Relaxed structures: Ni(111) on AlF3(01−12) (rhombohedral trifluoride structure)

The metal film is strained to fit the substrate, and the learned potential PET-MAD placed it. DFT then relaxed the substrate's upper half and the film's two nearest planes, with the rest of the film rigid.

The substrate's slab alone (18 Al and 54 F atoms), relaxed in r2SCAN+rVV10:
72
Lattice="4.8015 0 0 0 15.0066 0 0 0 29.4142" pbc="T T F"
F 2.884 2.199 5.5
F 2.884 7.201 5.5
F 2.884 12.204 5.5
F 1.29 0.629 6.813
F 1.29 5.631 6.813
F 1.29 10.633 6.813
F 0.893 3.173 6.856
F 0.893 8.175 6.856
F 0.893 13.177 6.856
Al 2.368 2.099 7.082
Al 2.368 7.102 7.082
Al 2.368 12.104 7.082
Al 0.002 4.584 7.382
Al 0.002 9.586 7.382
Al 0.002 14.588 7.382
F 3.769 0.99 7.54
F 3.769 5.992 7.54
F 3.769 10.994 7.54
F 3.357 3.596 7.564
F 3.357 8.598 7.564
F 3.357 13.6 7.564
F 1.941 2.004 8.924
F 1.941 7.006 8.924
F 1.941 12.009 8.924
F 0.547 4.514 9.027
F 0.547 9.516 9.027
F 0.547 14.518 9.027
F 3.358 0.427 10.357
F 3.844 2.929 10.357
F 3.358 5.43 10.357
F 3.844 7.931 10.357
F 3.358 10.432 10.357
F 3.844 12.933 10.357
Al 2.401 1.911 10.707
Al 0 4.412 10.707
Al 2.401 6.913 10.707
Al 0 9.414 10.707
Al 2.401 11.915 10.707
Al 0 14.417 10.707
F 0.966 0.895 11.068
F 1.444 3.383 11.068
F 0.966 5.898 11.068
F 1.444 8.385 11.068
F 0.966 10.9 11.068
F 1.444 13.387 11.068
F 2.958 1.808 12.387
F 2.958 6.811 12.387
F 2.958 11.813 12.387
F 4.345 4.319 12.489
F 4.345 9.321 12.489
F 4.345 14.323 12.489
F 0.964 2.727 13.85
F 0.964 7.729 13.85
F 0.964 12.731 13.85
F 1.375 0.33 13.872
F 1.375 5.332 13.872
F 1.375 10.334 13.872
Al 2.411 1.738 14.03
Al 2.411 6.74 14.03
Al 2.411 11.742 14.03
Al 4.777 4.223 14.332
Al 4.777 9.225 14.332
Al 4.777 14.227 14.332
F 3.696 0.69 14.601
F 3.303 3.148 14.559
F 3.696 5.692 14.601
F 3.303 8.15 14.559
F 3.696 10.694 14.601
F 3.303 13.152 14.559
F 0.492 4.125 15.913
F 0.492 9.127 15.913
F 0.492 14.129 15.913

The strained film alone (56 Ni atoms), relaxed in r2SCAN+rVV10:
56
Lattice="4.8015 0 0 0 15.0066 0 0 0 29.4142" pbc="T T F"
Ni 1.549 0.931 18.173
Ni 3.95 0.931 18.173
Ni 0.52 3.075 18.173
Ni 2.921 3.075 18.173
Ni 1.892 5.219 18.173
Ni 4.293 5.219 18.173
Ni 0.863 7.363 18.173
Ni 3.264 7.363 18.173
Ni 2.235 9.507 18.173
Ni 4.636 9.507 18.173
Ni 1.206 11.65 18.173
Ni 3.607 11.65 18.173
Ni 0.177 13.794 18.173
Ni 2.578 13.794 18.173
Ni 0.36 1.662 20.159
Ni 2.76 1.662 20.159
Ni 1.732 3.806 20.159
Ni 4.132 3.806 20.159
Ni 0.703 5.95 20.159
Ni 3.103 5.95 20.159
Ni 2.075 8.094 20.159
Ni 4.475 8.094 20.159
Ni 1.046 10.237 20.159
Ni 3.446 10.237 20.159
Ni 0.017 12.381 20.159
Ni 2.417 12.381 20.159
Ni 1.389 14.525 20.159
Ni 3.789 14.525 20.159
Ni 0.197 0.248 22.154
Ni 2.598 0.248 22.154
Ni 1.569 2.392 22.154
Ni 3.969 2.392 22.154
Ni 0.54 4.536 22.154
Ni 2.94 4.536 22.154
Ni 1.912 6.679 22.154
Ni 4.312 6.679 22.154
Ni 0.883 8.823 22.154
Ni 3.283 8.823 22.154
Ni 2.255 10.967 22.154
Ni 4.655 10.967 22.154
Ni 1.226 13.111 22.154
Ni 3.626 13.111 22.154
Ni 1.454 0.963 24.155
Ni 3.855 0.963 24.155
Ni 0.425 3.106 24.155
Ni 2.826 3.106 24.155
Ni 1.797 5.25 24.155
Ni 4.198 5.25 24.155
Ni 0.768 7.394 24.155
Ni 3.169 7.394 24.155
Ni 2.14 9.538 24.155
Ni 4.541 9.538 24.155
Ni 1.111 11.682 24.155
Ni 3.512 11.682 24.155
Ni 0.082 13.825 24.155
Ni 2.483 13.825 24.155
